Relaxed surfaces of SrBiSe2F (P21/m)

Miller indices refer to the conventional cell with roughly a = 4.2 Å, b = 4.1 Å, c = 14.6 Å, beta = 90.5°. A slab's termination, or an adsorbate's site, needn't be the most stable one. Unless it was free, the lattice is the bulk crystal's, which may come from another functional.

A (001) slab (2 Bi, 2 F, 4 Se and 2 Sr atoms), relaxed in r2SCAN+rVV10:
10
Lattice="4.1431 0 0 0 4.1541 0 0 0 26.8807" pbc="T T F"
Se 3.107 2.883 7.633
Bi 1.036 1.079 8.148
Se 1.036 1.036 10.756
Sr 3.107 3.112 12.049
F 3.107 1.036 13.439
F 1.036 3.118 13.441
Sr 1.036 1.042 14.832
Se 3.107 3.119 16.124
Bi 3.107 3.075 18.732
Se 1.036 1.271 19.248
